Relaxed structures from a DFT study of these cases:
- an O vacancy near the interface of monoclinic HfO2(001) on amorphous SiO2
- an O vacancy with added 2 H near the interface of monoclinic HfO2(001) on amorphous SiO2

They can include metastable forms and reference structures, such as a clean host or a free molecule. Learned potentials proposed many of the starting structures, and made any amorphous part.

A periodic cell (H2Hf50O177Si39), relaxed in r2SCAN:
268
Lattice="11.4649 0 0 0.1224 11.5557 0 0 0 26.6217" pbc="T T T"
O 10.631 1.697 0.059
O 0.58 4.061 0.059
O 2.846 8.642 0.071
O 7.923 8.835 0.088
O 3.339 11.322 0.055
O 1.124 6.757 0.16
O 6.145 4.156 0.289
O 0.56 9.388 0.391
O 7.406 0.321 0.589
O 9.683 5.27 0.578
Hf 5.619 11.455 0.69
O 5.444 7.04 0.768
Hf 9.97 9.014 0.899
Hf 3.533 6.808 0.964
Hf 0.921 2.27 1.224
H 2.871 2.535 1.186
Hf 7.758 4.527 1.214
Hf 9.11 0.827 1.361
Hf 4.77 3.259 1.471
Hf 2.434 10.114 1.542
Hf 0.157 5.607 1.582
Hf 6.822 8.015 1.68
O 1.212 0.316 1.752
O 8.339 2.723 1.766
O 3.639 4.943 1.785
O 5.877 9.769 1.882
O 10.641 7.393 1.963
O 10.134 10.718 2.304
O 5.502 1.478 2.385
O 7.766 6.202 2.444
O 0.975 3.844 2.577
O 3.331 8.404 2.555
O 10.848 1.79 2.707
O 8.629 8.704 2.691
O 3.893 11.021 2.732
O 6.354 4.064 2.822
O 1.721 6.351 2.776
O 10.369 5.164 3.243
O 1.254 9.761 3.247
O 8.176 0.597 3.257
O 3.723 2.981 3.429
O 5.929 7.633 3.513
Hf 0.224 0.049 3.615
Hf 7.171 2.324 3.689
Hf 2.64 4.679 3.724
Hf 9.516 7.009 3.688
Hf 4.862 9.397 3.737
Hf 4.004 1.093 4.046
Hf 10.897 3.381 4.136
Hf 1.795 7.977 4.116
Hf 8.688 10.332 4.062
Hf 6.347 5.731 4.177
O 1.954 0.852 4.363
O 6.679 10.078 4.441
O 8.883 3.076 4.483
O 4.351 5.499 4.463
O 11.249 7.596 4.537
O 5.907 1.346 5.044
O 10.564 10.585 4.998
O 1.342 3.66 5.119
O 8.253 5.966 5.107
O 3.67 8.291 5.151
O 11.167 1.496 5.317
O 4.393 10.764 5.329
O 6.622 3.815 5.379
O 2.078 6.107 5.398
O 8.969 8.422 5.353
O 1.381 8.996 5.912
O 8.304 11.326 5.905
O 3.623 1.995 5.966
O 10.523 4.398 5.957
O 5.987 6.612 6.068
Hf 1.608 1.762 6.281
Hf 8.506 4.083 6.336
Hf 10.871 8.641 6.325
Hf 6.306 10.992 6.288
Hf 3.952 6.39 6.371
Hf 9.924 0.444 6.685
Hf 5.342 2.775 6.716
Hf 3.127 9.681 6.735
Hf 0.794 5.083 6.785
Hf 7.731 7.376 6.783
O 2.129 11.454 7.011
O 8.982 2.258 7.114
O 4.363 4.548 7.111
O 6.737 9.151 7.089
O 11.328 6.877 7.216
O 10.895 10.302 7.615
O 6.234 1.069 7.655
O 1.675 3.369 7.715
O 8.597 5.675 7.761
O 4.025 7.982 7.761
O 0.114 1.316 7.936
O 4.797 10.545 7.917
O 7.036 3.651 7.986
O 2.461 5.944 8.031
O 9.371 8.217 8.025
O 8.842 0.102 8.503
O 2.026 9.321 8.5
O 4.327 2.471 8.562
O 11.176 4.728 8.62
O 6.694 7.061 8.684
Hf 7.926 1.893 8.893
Hf 5.682 8.828 8.932
Hf 1.098 11.133 8.86
Hf 3.334 4.23 8.971
Hf 10.243 6.532 9.063
Hf 4.72 0.618 9.276
Hf 9.392 9.858 9.341
Hf 0.179 2.911 9.368
Hf 7.117 5.227 9.428
Hf 2.507 7.575 9.447
O 2.717 0.283 9.642
O 7.408 9.553 9.718
O 5.109 4.926 9.844
O 9.652 2.455 9.857
O 0.542 7.121 9.907
O 6.609 0.852 10.244
O 11.27 10.145 10.182
O 2.042 3.19 10.303
O 8.98 5.388 10.391
O 4.444 7.751 10.388
O 0.473 1.007 10.537
O 7.342 3.307 10.528
O 5.147 10.246 10.5
O 2.84 5.614 10.632
O 9.703 7.92 10.73
O 4.332 1.612 11.076
O 2.118 8.847 11.105
O 8.98 10.969 11.126
O 11.266 3.879 11.258
Hf 2.326 1.219 11.521
O 6.728 6.127 11.519
Hf 9.225 3.634 11.582
Hf 4.721 5.932 11.624
Hf 7.072 10.468 11.595
Hf 0.122 8.25 11.707
Hf 6.145 2.202 11.787
Hf 10.766 11.546 11.819
Hf 3.866 9.471 11.891
Hf 1.565 4.599 12.035
O 3.025 11.145 12.335
Hf 8.422 7.036 12.383
O 7.541 8.77 12.372
O 5.016 3.86 12.471
O 1.469 6.874 12.561
O 11.014 9.84 12.69
O 9.65 1.663 12.786
O 2.549 2.893 12.848
O 7.22 0.67 12.87
O 7.618 3.076 13.046
O 4.009 7.724 13.006
O 0.705 0.662 13.143
O 9.362 4.944 13.081
O 5.459 10.509 13.076
O 10.492 7.078 13.195
O 3.299 5.4 13.268
Si 4.011 3.109 13.536
O 4.789 1.601 13.61
Si 8.261 1.706 13.639
Si 2.719 6.889 13.587
O 0.487 4.787 13.666
Si 10.591 5.579 13.948
Si 5.03 0.046 14.233
O 1.591 9.815 14.259
O 8.061 6.919 14.36
Si 0.827 11.285 14.456
O 3.916 3.547 15.044
O 10.772 11.028 15.019
O 2.28 7.394 15.066
O 3.916 11.044 15.072
O 8.209 1.664 15.262
O 6.145 0.22 15.376
O 10.373 5.347 15.543
Si 1.589 8.79 15.532
O 8.928 9.121 15.519
O 1.506 0.395 15.721
Si 8.216 7.663 15.766
O 11.502 8.651 15.951
Si 10.321 9.784 15.971
Si 6.898 1.361 16.221
Si 2.894 11.108 16.306
O 6.003 2.712 16.425
O 6.761 7.815 16.437
Si 4.617 3.567 16.485
O 2.439 9.581 16.677
O 4.807 5.131 16.821
O 9.059 6.929 16.975
Si 10.246 5.841 17.078
O 3.521 2.943 17.482
O 0.184 6.507 17.534
O 10.18 10.364 17.456
O 3.412 0.297 17.577
O 7.215 0.748 17.681
O 4.565 7.67 17.695
Si 6.079 8.275 17.811
O 6.31 9.865 17.88
Si 4.204 6.105 17.973
O 2.626 5.906 18.157
O 9.963 4.716 18.26
Si 3.07 1.68 18.363
O 1.49 1.704 18.671
Si 7.024 11.062 18.703
Si 1.2 6.327 18.769
Si 10.043 10.579 19.034
O 6.654 7.657 19.217
O 4.97 5.635 19.316
O 10.726 0.361 19.43
O 8.454 10.669 19.375
O 1.355 7.706 19.574
O 3.969 1.744 19.688
Si 10.661 4.38 19.722
Si 0.369 1.463 19.821
O 0.596 5.2 19.762
O 10.736 9.347 19.829
O 5.939 11.393 19.846
O 10.998 2.826 19.965
Si 6.138 6.409 20.11
O 7.369 5.423 20.406
Si 0.715 8.902 20.421
O 1.788 10.127 20.364
Si 4.806 0.779 20.671
O 9.749 4.782 21.008
O 1.173 0.995 21.171
O 5.809 1.68 21.545
O 5.468 6.801 21.547
Si 2.181 11.216 21.515
O 3.784 11.512 21.504
Si 8.285 4.954 21.653
O 5.134 4.159 21.985
O 0.505 8.456 21.973
O 7.657 3.558 22.262
Si 6.141 2.967 22.44
Si 4.989 5.658 22.593
O 8.262 6.118 22.814
O 1.709 10.547 22.924
O 3.499 5.841 23.118
Si 0.683 9.331 23.32
O 10.702 9.883 23.799
O 5.945 5.69 23.905
O 5.832 2.445 23.953
Si 7.313 6.496 24.097
O 9.814 0.754 24.281
O 1.569 4.853 24.326
O 6.967 8.049 24.347
O 0.057 2.75 24.433
O 8.142 10.293 24.382
O 1.256 8.435 24.543
O 3.316 1.355 24.569
Si 3.113 5.212 24.569
Si 9.643 10.742 24.662
O 10.529 5.207 24.765
Si 4.552 2.384 24.931
O 3.892 3.847 24.98
Si 11.007 1.41 25.126
Si 0.32 4.235 25.067
O 0.817 0.224 25.191
Si 7.172 9.357 25.297
O 8.068 5.94 25.438
O 3.426 6.238 25.72
Si 9.658 6.112 25.786
O 5.884 10.193 25.753
H 0.654 11.02 25.756
Si 2.419 1.006 25.922
O 10.111 7.635 25.937
Si 1.357 8.229 26.14
O 9.901 10.708 26.27
O 4.965 1.863 26.434

A periodic cell (H2Hf50O177Si39, charge +1, net moment 1 μB), relaxed in r2SCAN:
268
Lattice="11.4649 0 0 0.1224 11.5557 0 0 0 26.6217" pbc="T T T"
O 10.203 1.947 0.13
O 1.178 6.743 0.143
O 7.833 8.873 0.057
O 3.805 11.037 0.057
O 6.329 4.25 0.334
H 2.932 2.286 0.476
O 9.684 5.359 0.463
O 0.603 9.348 0.509
O 7.312 0.279 0.599
O 5.362 7.148 0.586
Hf 3.483 6.714 0.788
Hf 0.652 2.138 1.047
Hf 9.992 9.049 1.004
Hf 5.587 11.54 1.124
Hf 7.95 4.488 1.285
Hf 9.025 0.757 1.393
Hf 4.956 3.384 1.521
Hf 0.155 5.553 1.537
Hf 2.444 10.08 1.477
Hf 6.79 7.929 1.61
O 1.324 0.352 1.721
O 3.743 4.956 1.819
O 8.285 2.649 1.901
O 5.933 9.716 1.916
O 10.658 7.359 1.973
O 0.937 3.743 2.446
O 7.756 6.18 2.418
O 10.133 10.694 2.391
O 5.553 1.513 2.474
O 3.296 8.401 2.494
O 10.815 1.704 2.676
O 8.608 8.658 2.685
O 3.979 11.04 2.704
O 1.71 6.262 2.763
O 6.387 4.029 2.889
O 10.288 5.072 3.135
O 3.545 2.84 3.158
O 1.292 9.762 3.22
O 8.09 0.505 3.288
O 5.848 7.538 3.426
Hf 0.239 0.009 3.622
Hf 2.623 4.614 3.682
Hf 9.52 6.969 3.68
Hf 4.854 9.332 3.741
Hf 7.216 2.289 3.788
Hf 3.966 1.091 4.088
Hf 10.912 3.335 4.103
Hf 1.792 7.94 4.086
Hf 8.681 10.268 4.11
Hf 6.327 5.71 4.207
O 1.963 0.764 4.41
O 8.926 3.004 4.533
O 4.345 5.317 4.51
O 11.252 7.546 4.529
O 6.662 9.979 4.479
O 10.575 10.561 5.015
O 5.872 1.312 5.082
O 1.332 3.623 5.055
O 8.241 5.936 5.092
O 3.661 8.233 5.118
O 11.176 1.472 5.305
O 4.377 10.72 5.324
O 6.662 3.768 5.422
O 2.079 6.075 5.382
O 8.981 8.387 5.353
O 3.601 2.087 5.903
O 10.536 4.411 5.897
O 1.383 8.976 5.873
O 8.293 11.298 5.917
O 5.967 6.622 6.038
Hf 1.593 1.735 6.297
Hf 10.881 8.616 6.333
Hf 6.287 10.953 6.309
Hf 8.536 4.056 6.368
Hf 3.931 6.342 6.381
Hf 9.922 0.414 6.705
Hf 3.117 9.647 6.735
Hf 5.35 2.753 6.755
Hf 0.788 5.067 6.777
Hf 7.727 7.351 6.796
O 2.163 11.447 7.033
O 9.008 2.24 7.143
O 6.747 9.125 7.11
O 4.414 4.546 7.166
O 11.344 6.862 7.224
O 10.902 10.272 7.619
O 6.231 1.038 7.675
O 1.665 3.354 7.691
O 4.018 7.954 7.746
O 8.598 5.655 7.756
O 0.117 1.286 7.937
O 4.794 10.514 7.921
O 7.045 3.616 8.016
O 2.462 5.911 8.03
O 9.37 8.19 8.023
O 8.846 0.074 8.509
O 4.287 2.425 8.544
O 2.01 9.289 8.484
O 11.155 4.698 8.595
O 6.682 7.025 8.674
Hf 7.932 1.865 8.926
Hf 5.682 8.801 8.948
Hf 1.104 11.109 8.879
Hf 3.338 4.211 8.99
Hf 10.242 6.512 9.076
Hf 4.718 0.59 9.3
Hf 0.17 2.895 9.377
Hf 9.39 9.826 9.361
Hf 7.111 5.202 9.454
Hf 2.505 7.554 9.458
O 2.72 0.244 9.666
O 7.403 9.529 9.731
O 9.655 2.426 9.88
O 5.107 4.877 9.88
O 0.544 7.086 9.917
O 11.272 10.126 10.191
O 6.606 0.838 10.265
O 2.035 3.175 10.297
O 8.982 5.366 10.388
O 4.444 7.73 10.383
O 0.474 0.989 10.541
O 5.148 10.23 10.512
O 7.35 3.287 10.555
O 2.843 5.603 10.643
O 9.701 7.913 10.721
O 4.329 1.617 11.076
O 2.123 8.835 11.097
O 8.983 10.955 11.134
O 11.266 3.872 11.255
Hf 2.323 1.21 11.537
O 6.726 6.113 11.521
Hf 9.226 3.618 11.608
Hf 7.071 10.464 11.614
Hf 4.717 5.912 11.652
Hf 0.12 8.243 11.712
Hf 6.141 2.193 11.817
Hf 10.767 11.537 11.837
Hf 3.866 9.465 11.904
Hf 1.562 4.593 12.048
O 3.031 11.137 12.347
Hf 8.409 7.03 12.407
O 7.535 8.764 12.379
O 5.017 3.856 12.511
O 1.468 6.877 12.578
O 11.022 9.83 12.699
O 9.652 1.655 12.8
O 7.226 0.662 12.887
O 2.551 2.891 12.851
O 4.014 7.708 13.002
O 0.718 0.671 13.145
O 7.622 3.066 13.07
O 9.355 4.947 13.092
O 5.458 10.507 13.094
O 10.481 7.08 13.185
O 3.289 5.394 13.291
O 4.788 1.593 13.617
Si 4.003 3.099 13.567
Si 2.718 6.891 13.605
Si 8.266 1.696 13.665
O 0.475 4.782 13.663
Si 10.589 5.59 13.949
Si 5.037 0.042 14.259
O 1.611 9.847 14.275
O 8.03 6.928 14.371
Si 0.85 11.316 14.477
O 10.79 11.057 15.023
O 3.88 3.505 15.082
O 2.295 7.425 15.076
O 3.926 11.053 15.106
O 8.222 1.655 15.287
O 6.154 0.232 15.396
O 10.394 5.401 15.544
Si 1.603 8.822 15.547
O 8.949 9.13 15.471
O 1.527 0.434 15.739
Si 8.203 7.7 15.765
O 11.512 8.677 15.945
Si 10.325 9.803 15.959
Si 6.901 1.376 16.246
Si 2.906 11.143 16.344
O 6.023 2.744 16.412
O 6.764 7.92 16.448
Si 4.631 3.588 16.501
O 2.434 9.616 16.706
O 4.797 5.168 16.784
O 9.028 6.95 16.972
Si 10.237 5.888 17.078
O 10.142 10.365 17.444
O 3.432 0.333 17.612
O 3.591 2.979 17.564
O 0.14 6.596 17.573
O 7.184 0.779 17.719
O 4.563 7.703 17.683
Si 6.07 8.314 17.839
Si 4.183 6.14 17.936
O 6.273 9.903 17.982
O 2.599 5.977 18.089
O 9.977 4.723 18.216
Si 3.116 1.711 18.425
O 1.531 1.749 18.706
Si 1.194 6.364 18.768
Si 7.019 11.105 18.767
Si 10.047 10.598 19.024
O 6.63 7.641 19.226
O 4.909 5.641 19.293
O 10.767 0.364 19.391
O 8.467 10.712 19.398
O 1.351 7.703 19.646
Si 10.679 4.389 19.673
O 0.63 5.178 19.713
Si 0.375 1.487 19.814
O 3.996 1.76 19.77
O 10.736 9.36 19.816
O 10.975 2.833 19.941
O 5.985 11.464 19.954
Si 6.095 6.38 20.092
O 7.316 5.367 20.349
O 1.775 10.138 20.428
Si 0.695 8.919 20.452
Si 4.807 0.801 20.782
O 9.762 4.85 20.931
O 1.154 1.029 21.184
O 5.428 6.765 21.539
Si 8.294 4.947 21.564
Si 2.141 11.252 21.558
O 3.754 11.516 21.565
O 5.754 1.648 21.778
O 0.444 8.518 22.012
O 5.276 4.148 22.083
O 7.775 3.52 22.198
Si 6.281 2.962 22.543
Si 5.01 5.644 22.632
O 8.227 6.137 22.696
O 1.625 10.635 22.991
O 3.501 5.674 23.151
Si 0.639 9.375 23.363
O 10.687 9.872 23.941
O 5.937 5.845 23.95
Si 7.347 6.599 23.981
O 6.164 2.594 24.139
O 1.519 4.552 24.168
O 7.074 8.187 24.165
O 9.976 0.77 24.34
H 3.592 9.853 24.295
O 4.359 0.678 24.435
O 10.757 3.176 24.433
Si 3.069 4.811 24.459
O 1.233 8.436 24.546
O 8.2 10.465 24.497
O 3.725 3.32 24.595
O 10.742 5.709 24.716
Si 9.734 10.827 24.804
Si 4.801 2.171 24.919
Si 0.179 4.403 24.99
Si 4.335 10.773 25.129
Si 10.857 1.778 25.21
Si 7.244 9.397 25.225
O 8.136 6.133 25.319
O 5.826 10.171 25.532
O 0.889 1.475 25.734
Si 9.683 6.328 25.74
O 3.412 5.636 25.782
O 10.12 7.839 26.001
Si 1.303 8.235 26.136
O 9.894 10.792 26.433
O 4.9 1.98 26.57
O 0.513 4.124 26.595
O 2.853 8.588 26.579

A periodic cell (H2Hf50O177Si39, charge +1, net moment 1 μB), relaxed in r2SCAN:
268
Lattice="11.4649 0 0 0.1224 11.5557 0 0 0 26.6217" pbc="T T T"
O 10.675 1.693 0.047
O 0.574 4.062 0.079
O 2.857 8.621 0.073
O 7.924 8.82 0.1
O 6.087 4.276 0.169
O 1.171 6.724 0.18
O 0.562 9.309 0.485
O 7.389 0.336 0.594
O 9.682 5.271 0.588
Hf 5.626 11.42 0.694
O 5.441 6.987 0.808
Hf 9.982 9.016 0.938
Hf 3.507 6.793 0.985
Hf 7.809 4.56 1.186
Hf 9.132 0.799 1.319
Hf 0.844 2.268 1.284
Hf 4.665 3.19 1.508
Hf 2.397 10.096 1.534
Hf 0.161 5.603 1.606
O 1.242 0.343 1.749
O 8.335 2.753 1.682
Hf 6.822 8.004 1.682
O 3.59 4.895 1.761
O 5.87 9.746 1.871
O 10.635 7.368 1.981
O 10.133 10.715 2.328
O 5.472 1.457 2.385
O 7.778 6.164 2.436
O 0.932 3.825 2.598
O 3.309 8.389 2.558
O 10.82 1.779 2.712
O 6.315 4.041 2.718
O 8.621 8.689 2.703
O 3.885 10.994 2.712
O 1.723 6.325 2.796
O 8.169 0.606 3.224
O 3.609 2.907 3.321
O 10.355 5.155 3.254
O 1.248 9.763 3.252
O 5.93 7.613 3.511
Hf 0.215 0.034 3.633
Hf 7.149 2.311 3.665
Hf 2.608 4.666 3.746
Hf 9.515 7.004 3.715
Hf 4.851 9.375 3.739
Hf 3.982 1.045 4.052
Hf 1.787 7.973 4.136
Hf 8.675 10.339 4.066
Hf 10.868 3.377 4.167
Hf 6.332 5.706 4.174
O 1.941 0.816 4.381
O 6.665 10.076 4.426
O 8.855 3.072 4.46
O 4.338 5.439 4.451
O 11.248 7.585 4.549
O 5.894 1.343 5.022
O 10.555 10.582 5.004
O 1.328 3.656 5.127
O 8.236 5.955 5.1
O 3.666 8.278 5.151
O 11.16 1.491 5.319
O 6.599 3.809 5.338
O 4.383 10.755 5.32
O 2.075 6.099 5.402
O 8.965 8.416 5.359
O 3.608 2.018 5.926
O 1.373 8.994 5.914
O 8.292 11.325 5.893
O 10.502 4.387 5.966
O 5.973 6.594 6.047
Hf 1.597 1.75 6.296
Hf 8.481 4.075 6.338
Hf 10.86 8.633 6.344
Hf 6.299 10.979 6.292
Hf 3.943 6.375 6.382
Hf 9.913 0.435 6.699
Hf 5.329 2.765 6.714
Hf 0.783 5.075 6.807
Hf 7.717 7.365 6.787
Hf 3.119 9.67 6.751
O 2.14 11.454 7.025
O 8.966 2.249 7.102
O 4.361 4.54 7.114
O 6.726 9.141 7.081
O 11.324 6.87 7.222
O 6.22 1.058 7.642
O 10.888 10.291 7.62
O 1.666 3.354 7.719
O 8.585 5.662 7.754
O 4.017 7.965 7.759
O 0.104 1.302 7.939
O 4.789 10.531 7.916
O 7.019 3.641 7.97
O 2.454 5.927 8.034
O 9.36 8.205 8.026
O 8.828 0.091 8.499
O 4.306 2.453 8.544
O 2.019 9.31 8.502
O 11.171 4.72 8.623
O 6.681 7.049 8.672
Hf 7.916 1.885 8.896
Hf 5.674 8.818 8.942
Hf 1.093 11.125 8.877
Hf 3.33 4.219 8.982
Hf 10.234 6.525 9.077
Hf 4.708 0.607 9.284
Hf 0.171 2.901 9.381
Hf 7.109 5.219 9.434
Hf 9.385 9.847 9.354
Hf 2.499 7.563 9.463
O 2.71 0.271 9.654
O 7.399 9.54 9.72
O 9.643 2.448 9.85
O 5.103 4.91 9.847
O 0.535 7.107 9.915
O 6.6 0.848 10.238
O 11.265 10.139 10.188
O 2.039 3.183 10.309
O 8.977 5.375 10.383
O 4.442 7.744 10.386
O 0.467 1.001 10.545
O 7.335 3.3 10.522
O 5.14 10.24 10.503
O 2.838 5.61 10.636
O 9.696 7.914 10.731
O 4.324 1.611 11.074
O 2.115 8.835 11.109
O 8.975 10.962 11.127
O 11.26 3.866 11.26
Hf 2.32 1.215 11.539
O 6.727 6.12 11.514
Hf 9.219 3.627 11.588
Hf 4.718 5.921 11.634
Hf 7.065 10.464 11.603
Hf 0.116 8.239 11.72
Hf 6.138 2.197 11.791
Hf 10.762 11.537 11.833
Hf 3.864 9.465 11.9
Hf 1.562 4.592 12.047
O 3.021 11.137 12.34
Hf 8.412 7.034 12.406
O 7.534 8.768 12.379
O 5.015 3.857 12.475
O 1.467 6.865 12.57
O 11.005 9.828 12.697
O 9.647 1.658 12.783
O 7.217 0.667 12.867
O 2.552 2.89 12.863
O 7.616 3.07 13.042
O 4.011 7.707 12.999
O 9.355 4.94 13.084
O 5.454 10.51 13.078
O 0.704 0.652 13.152
O 10.486 7.07 13.198
O 3.295 5.389 13.272
O 4.788 1.6 13.616
Si 8.259 1.701 13.64
Si 4.014 3.112 13.554
Si 2.72 6.88 13.595
O 0.477 4.776 13.668
Si 10.584 5.572 13.957
Si 5.032 0.043 14.244
O 1.597 9.81 14.265
O 8.059 6.92 14.378
Si 0.835 11.281 14.472
O 10.782 11.018 15.034
O 3.942 3.564 15.059
O 2.293 7.39 15.071
O 3.924 11.036 15.085
O 8.216 1.659 15.262
O 6.155 0.217 15.379
Si 1.598 8.784 15.539
O 8.938 9.113 15.539
O 10.377 5.344 15.551
O 1.519 0.393 15.731
Si 8.224 7.658 15.79
O 11.51 8.634 15.95
Si 10.334 9.772 15.987
Si 6.91 1.353 16.229
Si 2.903 11.103 16.323
O 6.016 2.702 16.439
Si 4.635 3.562 16.508
O 6.773 7.814 16.465
O 2.443 9.575 16.687
O 4.838 5.117 16.876
O 9.067 6.916 16.992
Si 10.257 5.831 17.091
O 3.533 2.928 17.493
O 10.211 10.342 17.476
O 3.421 0.285 17.597
O 0.193 6.5 17.552
O 7.235 0.737 17.686
O 4.579 7.665 17.724
Si 6.089 8.276 17.838
O 6.313 9.866 17.908
Si 4.218 6.103 18.009
O 2.639 5.905 18.169
O 9.982 4.698 18.268
Si 3.088 1.67 18.384
O 1.512 1.694 18.707
Si 7.046 11.059 18.718
Si 1.212 6.314 18.785
Si 10.063 10.56 19.053
O 6.668 7.662 19.247
O 4.963 5.656 19.376
O 8.473 10.658 19.385
O 10.75 0.338 19.452
O 1.354 7.679 19.616
O 3.996 1.741 19.707
Si 10.686 4.358 19.726
Si 0.384 1.444 19.848
O 0.625 5.166 19.764
O 10.742 9.327 19.86
O 5.978 11.409 19.873
O 11.005 2.805 19.989
Si 6.16 6.414 20.14
O 7.388 5.418 20.419
O 1.795 10.102 20.397
Si 0.718 8.882 20.456
Si 4.82 0.768 20.692
O 9.782 4.787 21.014
O 1.185 0.974 21.203
Si 2.196 11.194 21.537
O 3.8 11.489 21.511
O 5.795 1.659 21.617
Si 8.318 4.941 21.648
O 5.533 6.795 21.608
O 5.186 4.153 22.038
O 0.511 8.456 22.015
O 7.707 3.535 22.253
Si 6.196 2.954 22.459
Si 5.025 5.651 22.63
O 8.278 6.088 22.836
O 1.752 10.529 22.966
O 3.527 5.83 23.135
Si 0.714 9.321 23.366
O 10.747 9.856 23.886
O 5.943 2.487 24.011
O 5.96 5.69 23.98
Si 7.34 6.507 24.099
O 9.905 0.736 24.304
O 7.016 8.06 24.34
O 3.489 1.254 24.446
O 11.492 2.818 24.435
O 1.57 4.892 24.362
O 8.201 10.309 24.422
Si 3.121 5.194 24.572
O 1.28 8.394 24.572
Si 9.708 10.749 24.723
O 10.534 5.257 24.78
Si 4.616 2.357 24.91
O 3.881 3.789 24.938
Si 11.118 1.413 25.105
Si 0.31 4.27 25.085
O 0.977 0.432 25.161
Si 7.213 9.368 25.299
O 8.062 5.942 25.477
Si 2.496 0.756 25.634
O 5.907 10.191 25.742
Si 9.665 6.14 25.803
O 3.515 6.159 25.753
H 5.792 4.794 26.026
O 10.122 7.65 25.963
Si 1.353 8.213 26.166
O 9.88 10.731 26.35
O 4.954 1.887 26.451
H 2.298 2.027 26.468
O 3.357 11.269 26.619
